Relaxed surfaces of Ta4Nb3C6 (R3)

Miller indices refer to the conventional cell with roughly a = 8.3 Å, c = 7.8 Å. A slab's termination, or an adsorbate's site, needn't be the most stable one. Unless it was free, the lattice is the bulk crystal's, which may come from another functional.

A (12-32) slab (30 C, 15 Nb and 20 Ta atoms), relaxed in r2SCAN with the first 13 atoms held:
65
Lattice="7.0635 0 0 1.385 9.8681 0 0 0 24.0285" pbc="T T F"
Nb 5.673 4.26 11.913
Ta 4.358 1.437 12.044
C 6.371 2.094 12.025
Nb 1.363 2.887 12.033
C 3.557 3.5 12.003
C 0.725 4.938 12.017
Ta 2.846 5.621 12.019
C 4.963 6.343 12.016
C 2.132 7.732 11.997
Ta 4.305 8.356 12.003
C 6.346 9.14 12.022
Nb 8.388 9.803 11.972
Ta 7.074 7.002 12.116
C 4.919 6.292 7.433
C 2.17 0.729 7.486
C 6.329 2.136 7.475
C 0.729 4.913 7.484
C 2.13 7.775 7.502
C 6.348 9.176 7.481
Ta 4.317 1.291 7.69
Nb 1.317 2.758 7.665
Ta 5.777 4.307 7.685
Nb 2.752 5.782 7.677
Nb 7.039 7.086 7.682
Ta 4.262 8.449 7.689
Ta 1.428 9.837 7.696
Nb 2.148 0.713 9.744
C 4.284 1.388 9.775
Ta 6.391 2.108 9.829
C 1.43 2.834 9.779
C 5.671 4.21 9.752
Ta 0.754 4.898 9.788
C 2.84 5.628 9.774
Nb 4.914 6.325 9.778
C 4.222 8.444 9.783
Nb 6.35 9.151 9.823
C 1.413 9.862 9.764
Ta 3.542 3.504 9.895
Ta 2.161 7.773 9.852
Nb 2.146 7.759 14.13
C 4.273 1.368 14.234
Ta 6.378 2.085 14.21
Nb 3.536 3.474 14.165
Ta 0.765 4.922 14.24
Nb 4.921 6.335 14.247
Ta 6.375 9.137 14.214
C 0.022 0.021 14.262
Ta 2.148 0.683 14.291
C 1.435 2.793 14.262
C 2.815 5.608 14.258
C 7.086 7.025 14.25
C 4.266 8.448 14.25
Nb 4.251 1.424 16.331
Ta 1.423 2.803 16.342
Ta 5.681 4.178 16.314
Ta 2.914 5.477 16.34
Nb 6.95 6.925 16.338
Ta 4.359 8.473 16.342
Nb 7.035 0.1 16.359
C 2.127 0.636 16.511
C 6.397 2.109 16.536
C 6.373 9.1 16.539
C 3.551 3.506 16.553
C 0.759 4.941 16.567
C 4.904 6.328 16.587
